Relaxed point defects in SrCaSSe (R3m)

Each is one defect in a periodic cell, named by the atoms that it adds and removes. Nearby atoms may have rearranged, and its site needn't be the most stable one. Unless it was free, the lattice is the bulk crystal's, which may come from another functional.

Ca in place of one Se atom (Ca13S12Se11Sr12, charge +2), loosely relaxed in r2SCAN:
48
Lattice="-8.4631 2.4431 -6.9222 -2.1158 -8.5508 -6.9222 -10.5789 1.2215 6.9222" pbc="T T T"
Ca -8.433 -4.877 -10.455
Ca -11.076 -3.422 -10.29
S -10.455 -6.042 -8.895
S -6.461 -6.039 -8.864
S -8.458 -2.581 -8.872
S -12.824 -2.398 -8.627
Sr -16.962 -4.891 -6.93
Sr -12.683 -4.894 -6.938
Sr -8.459 -4.884 -6.861
Sr -14.866 -1.256 -6.881
Sr -10.617 -1.23 -6.944
Se -8.474 -7.327 -5.08
Se -4.299 -7.329 -5.106
Se -10.582 -3.679 -5.078
Se -6.336 -3.66 -5.063
Se -8.495 -0.062 -5.105
Se -12.703 -0.007 -5.058
Se -14.769 -3.696 -5.044
Ca -14.795 -6.125 -3.378
Ca -6.442 -6.105 -3.355
Ca -8.506 -2.532 -3.355
Ca -12.595 -2.439 -3.353
Ca -4.23 -2.443 -3.364
Ca -6.387 0.664 -3.366
Ca -10.6 1.207 -3.402
Ca -14.755 1.304 -3.355
Ca -10.594 -6.12 -3.339
Ca -16.424 -2.152 -3.335
S -12.716 -4.882 -1.775
S -8.503 -4.911 -1.755
S -10.532 -1.218 -1.764
S -2.118 -1.227 -1.767
S -16.933 2.419 -1.774
S -12.667 2.479 -1.763
S -6.372 -1.36 -1.703
S -14.662 -1.137 -1.698
Sr -12.672 -7.318 -0.027
Sr -14.808 -3.658 -0.041
Sr -10.599 -3.694 -0.007
Sr -16.918 -0.006 -0.042
Sr -12.618 0.041 0.005
Sr -8.464 0.012 -0.015
Sr -4.254 -0.032 -0.024
Se -12.713 -2.425 1.856
Se -8.467 -2.395 1.876
Se -14.803 1.195 1.855
Se -10.548 1.239 1.864
Ca -10.583 -1.2 3.541

Ca in place of one Se atom (Ca13S12Se11Sr12, charge +4), relaxed in r2SCAN:
48
Lattice="-8.4631 2.4431 -6.9222 -2.1158 -8.5508 -6.9222 -10.5789 1.2215 6.9222" pbc="T T T"
Ca -8.417 -4.869 -10.272
Ca -11.126 -3.398 -10.192
S -10.412 -6.014 -8.941
S -6.486 -6.026 -8.88
S -8.458 -2.611 -8.887
S -12.864 -2.383 -8.587
Sr -16.799 -4.985 -7.116
Sr -12.696 -4.879 -6.902
Sr -14.892 -1.271 -6.854
Sr -10.625 -1.228 -6.925
Sr -8.459 -4.884 -6.786
Se -8.466 -7.343 -5.062
Se -4.189 -7.33 -5.128
Se -10.593 -3.663 -5.062
Se -6.327 -3.654 -5.06
Se -12.708 -0.012 -5.061
Se -8.441 0.032 -5.128
Se -14.899 -3.706 -5.04
Ca -14.812 -6.119 -3.398
Ca -6.42 -6.096 -3.369
Ca -8.489 -2.519 -3.368
Ca -4.254 -2.459 -3.368
Ca -12.615 -2.417 -3.368
Ca -10.578 1.219 -3.436
Ca -14.746 1.275 -3.372
Ca -10.596 -6.119 -3.347
Ca -6.391 0.609 -3.27
Ca -16.375 -2.124 -3.221
S -12.703 -4.889 -1.753
S -2.179 -1.258 -1.829
S -10.522 -1.151 -1.813
S -16.93 2.434 -1.755
S -12.604 2.455 -1.812
S -8.53 -4.928 -1.732
S -6.378 -1.402 -1.664
S -14.614 -1.109 -1.655
Sr -10.598 -3.504 -0.195
Sr -14.793 -3.652 -0.028
Sr -16.908 0.004 -0.031
Sr -8.457 -0.006 0.019
Sr -4.258 -0.042 0
Sr -12.598 0.052 0.029
Se -12.663 -2.507 1.852
Se -8.54 -2.499 1.881
Se -10.546 1.238 1.878
Se -14.85 1.279 1.851
Ca -10.588 -1.22 3.526
Sr -10.717 1.139 6.703

Ca in place of one Se atom (Ca13S12Se11Sr12, charge +3, atomic moments summing to 0.2 μB), relaxed in r2SCAN:
48
Lattice="-8.4631 2.4431 -6.9222 -2.1158 -8.5508 -6.9222 -10.5789 1.2215 6.9222" pbc="T T T"
Ca -8.438 -4.877 -10.341
Ca -11.103 -3.403 -10.253
S -10.441 -6.032 -8.923
S -6.477 -6.031 -8.886
S -8.46 -2.598 -8.888
S -12.84 -2.388 -8.614
Sr -16.9 -4.926 -7.004
Sr -12.689 -4.886 -6.929
Sr -14.873 -1.261 -6.875
Sr -10.62 -1.225 -6.938
Sr -8.46 -4.886 -6.818
Se -8.47 -7.338 -5.074
Se -4.253 -7.328 -5.113
Se -10.589 -3.67 -5.074
Se -6.33 -3.657 -5.057
Se -12.707 -0.01 -5.059
Se -8.471 -0.023 -5.113
Se -14.82 -3.698 -5.042
Ca -14.799 -6.126 -3.387
Ca -6.437 -6.105 -3.355
Ca -8.503 -2.528 -3.355
Ca -12.6 -2.431 -3.355
Ca -4.23 -2.443 -3.363
Ca -10.599 1.207 -3.412
Ca -14.75 1.294 -3.357
Ca -10.594 -6.118 -3.35
Ca -16.4 -2.139 -3.29
Ca -6.382 0.631 -3.33
S -12.71 -4.888 -1.769
S -10.53 -1.199 -1.775
S -2.132 -1.233 -1.784
S -16.933 2.427 -1.77
S -12.649 2.472 -1.775
S -8.515 -4.918 -1.747
S -6.37 -1.379 -1.69
S -14.644 -1.126 -1.683
Sr -10.598 -3.625 -0.082
Sr -14.803 -3.654 -0.043
Sr -16.911 -0.002 -0.043
Sr -12.613 0.045 0.012
Sr -8.458 0.002 -0.005
Sr -4.253 -0.037 -0.016
Se -12.694 -2.458 1.85
Se -14.821 1.227 1.849
Se -8.495 -2.437 1.878
Se -10.545 1.239 1.864
Ca -10.587 -1.204 3.534
Sr -10.615 1.199 6.822

Ca in place of one Se atom (Ca13S12Se11Sr12, charge +1, atomic moments summing to 0.3 μB), relaxed in r2SCAN:
48
Lattice="-8.4631 2.4431 -6.9222 -2.1158 -8.5508 -6.9222 -10.5789 1.2215 6.9222" pbc="T T T"
Sr -10.536 -6.085 -13.784
Ca -8.476 -4.9 -10.532
Ca -11.073 -3.397 -10.336
S -10.476 -6.051 -8.897
S -6.455 -6.047 -8.882
S -8.462 -2.565 -8.883
S -12.834 -2.387 -8.63
Sr -12.672 -4.89 -6.964
Sr -10.613 -1.231 -6.963
Sr -16.951 -4.908 -6.862
Sr -8.453 -4.882 -6.885
Sr -14.874 -1.262 -6.879
Se -8.481 -7.321 -5.085
Se -4.35 -7.335 -5.088
Se -10.578 -3.69 -5.083
Se -6.342 -3.664 -5.056
Se -8.522 -0.104 -5.084
Se -12.709 -0.012 -5.062
Se -14.723 -3.697 -5.044
Ca -14.777 -6.132 -3.372
Ca -4.221 -2.439 -3.354
Ca -16.448 -2.164 -3.369
Ca -6.36 0.655 -3.409
Ca -10.61 1.202 -3.403
Ca -10.595 -6.119 -3.33
Ca -6.453 -6.106 -3.342
Ca -8.513 -2.539 -3.34
Ca -12.595 -2.448 -3.345
Ca -14.763 1.306 -3.346
S -12.702 -4.889 -1.758
S -10.537 -1.218 -1.765
S -2.103 -1.216 -1.751
S -16.928 2.434 -1.757
S -12.668 2.477 -1.766
S -8.514 -4.918 -1.736
S -6.365 -1.377 -1.707
S -14.669 -1.142 -1.712
Sr -14.807 -3.661 -0.042
Sr -16.916 -0.004 -0.04
Sr -12.614 0.045 -0.011
Sr -8.454 0.022 -0.044
Sr -4.254 -0.029 -0.041
Sr -10.611 -3.682 0.057
Se -10.536 1.245 1.848
Se -12.733 -2.354 1.856
Se -8.448 -2.355 1.874
Se -14.752 1.141 1.858
Ca -10.582 -1.18 3.549

One Se vacancy (Ca23S23Se22Sr23, charge +2), relaxed in r2SCAN:
91
Lattice="0 2.4431 13.8444 12.6947 -2.4431 6.9222 10.5789 10.9939 0" pbc="T T T"
Se 2.076 1.147 1.886
Se 8.51 4.958 1.882
Ca 8.454 2.425 3.58
Ca 4.243 2.465 3.583
Ca 6.353 6.104 3.58
Ca 16.943 9.779 3.592
Ca 10.576 5.899 3.736
Ca 12.871 9.881 3.741
S 8.508 7.355 5.113
S 12.647 7.355 5.115
S 10.578 10.943 5.117
S 4.275 0.028 5.215
S 8.474 -0.002 5.177
S 10.577 3.614 5.215
S 6.364 3.671 5.164
S 16.917 7.332 5.166
Sr 6.374 1.235 6.948
Sr 14.821 1.236 6.93
Sr 4.229 4.883 6.913
Sr 16.914 4.884 6.917
Sr 19.039 8.548 6.914
Sr 10.578 8.553 6.94
Sr 2.112 1.238 6.957
Sr 10.576 1.204 6.958
Sr 8.447 4.881 6.954
Sr 12.709 4.872 6.952
Sr 14.826 8.545 6.951
Se 10.62 -1.312 8.813
Se 4.235 2.447 8.816
Se 8.476 2.437 8.828
Se 12.701 2.428 8.816
Se 16.937 2.444 8.806
Se 6.336 6.101 8.81
Se 10.583 6.103 8.806
Se 14.826 6.101 8.808
Se 19.132 6.105 8.802
Se 8.453 9.773 8.815
Se 12.702 9.77 8.813
Se 16.949 9.763 8.814
Ca 8.456 0.014 10.517
Ca 12.696 -0.005 10.505
Ca 2.133 3.679 10.48
Ca 6.347 3.665 10.515
Ca 10.589 3.659 10.511
Ca 14.816 3.654 10.508
Ca 8.458 7.305 10.476
Ca 12.697 7.309 10.479
Ca 16.933 7.316 10.494
Ca 10.579 10.992 10.485
Ca 14.835 11.002 10.477
Ca 20.978 7.429 10.663
S 6.339 1.216 12.099
S 10.581 1.202 12.091
S 14.809 1.203 12.087
S 4.22 4.887 12.094
S 8.465 4.895 12.092
S 12.699 4.894 12.087
S 16.941 4.89 12.082
S 6.314 8.529 12.058
S 14.841 8.533 12.059
S 10.579 8.585 12.126
S 19.001 8.573 12.142
S 12.664 12.197 12.131
Sr 8.328 9.691 13.699
Sr 12.828 9.694 13.7
Sr 8.464 2.449 13.84
Sr 12.689 2.446 13.838
Sr 4.234 2.451 13.841
Sr 6.344 6.087 13.847
Sr 10.58 6.102 13.836
Sr 14.815 6.093 13.838
Sr 19.023 6.095 13.878
Sr 16.912 9.791 13.872
Sr 21.161 9.788 13.878
Se 12.69 0.009 15.744
Se 6.342 3.662 15.739
Se 10.576 3.68 15.729
Se 14.799 3.673 15.722
Se 16.902 7.337 15.729
Se 12.648 7.409 15.725
Se 14.714 11.004 15.737
Se 19.031 11 15.741
Ca 10.563 1.245 17.404
Ca 12.699 4.893 17.41
Ca 16.899 4.879 17.414
Ca 14.803 8.554 17.429
Ca 19.015 8.556 17.402
S 12.696 2.481 18.986
S 14.795 6.116 19.009
S 21.188 9.754 19.05
Sr 12.697 0.156 20.625

One Ca vacancy (Ca22S23Se23Sr23, charge -2), relaxed in r2SCAN:
91
Lattice="0 2.4431 13.8444 12.6947 -2.4431 6.9222 10.5789 10.9939 0" pbc="T T T"
Se 2.103 1.22 1.893
Se 8.457 4.898 1.894
Se 10.576 8.552 1.883
Ca 4.219 2.436 3.588
Ca 8.466 2.449 3.591
Ca 6.351 6.11 3.575
Ca 10.577 6.119 3.575
Ca 12.687 9.769 3.582
Ca 16.919 9.765 3.588
S 4.227 0.006 5.166
S 8.441 0.021 5.176
S 6.34 3.669 5.178
S 10.581 3.664 5.178
S 8.465 7.322 5.165
S 12.68 7.322 5.166
S 16.91 7.323 5.165
S 10.575 10.988 5.168
Sr 6.334 1.218 6.931
Sr 10.576 1.202 6.922
Sr 14.812 1.204 6.922
Sr 4.217 4.883 6.932
Sr 8.46 4.893 6.928
Sr 12.697 4.894 6.928
Sr 16.937 4.891 6.921
Sr 14.808 8.545 6.926
Sr 2.072 1.194 7.005
Sr 10.574 8.589 7.001
Sr 19.01 8.568 6.952
Se 10.593 -1.223 8.816
Se 8.465 2.439 8.805
Se 12.692 2.436 8.804
Se 16.928 2.436 8.805
Se 4.241 2.45 8.807
Se 6.343 6.087 8.813
Se 10.577 6.082 8.805
Se 14.817 6.088 8.812
Se 19.045 6.096 8.815
Se 8.379 9.722 8.762
Se 12.768 9.721 8.766
Se 16.916 9.789 8.835
Ca 8.469 -0.006 10.516
Ca 12.694 -0.012 10.514
Ca 2.087 3.601 10.504
Ca 6.346 3.658 10.514
Ca 10.579 3.659 10.511
Ca 14.806 3.658 10.503
Ca 16.921 7.332 10.5
Ca 21.157 7.328 10.506
Ca 8.505 7.382 10.503
Ca 12.653 7.381 10.505
Ca 14.735 11.002 10.51
S 6.371 1.22 12.099
S 10.577 1.217 12.091
S 14.817 1.213 12.089
S 4.248 4.91 12.095
S 8.457 4.858 12.094
S 12.703 4.87 12.083
S 16.91 4.877 12.087
S 6.341 8.546 12.094
S 14.816 8.543 12.095
S 19.037 8.552 12.089
S 10.578 8.38 12.172
S 12.837 12.301 12.177
Sr 8.513 9.8 13.749
Sr 6.366 6.117 13.843
Sr 14.793 6.115 13.847
Sr 19.029 6.101 13.848
Sr 12.643 9.8 13.752
Sr 16.917 9.772 13.845
Sr 10.577 13.381 13.753
Sr 8.474 2.432 13.854
Sr 12.696 2.443 13.851
Sr 4.262 2.461 13.871
Sr 10.578 6.071 13.873
Sr 21.191 9.747 13.925
Se 12.691 0.087 15.689
Se 14.816 3.678 15.74
Se 12.693 7.338 15.737
Se 16.908 7.335 15.733
Se 14.8 10.986 15.734
Se 19.02 10.998 15.729
Se 6.367 3.679 15.751
Se 10.569 3.651 15.763
Ca 10.601 1.15 17.429
Ca 12.695 4.884 17.423
Ca 16.933 4.89 17.42
Ca 14.804 8.556 17.421
Ca 19.107 8.558 17.425
S 12.695 2.454 19.017
S 14.809 6.103 19.023
S 21.01 9.856 19.098
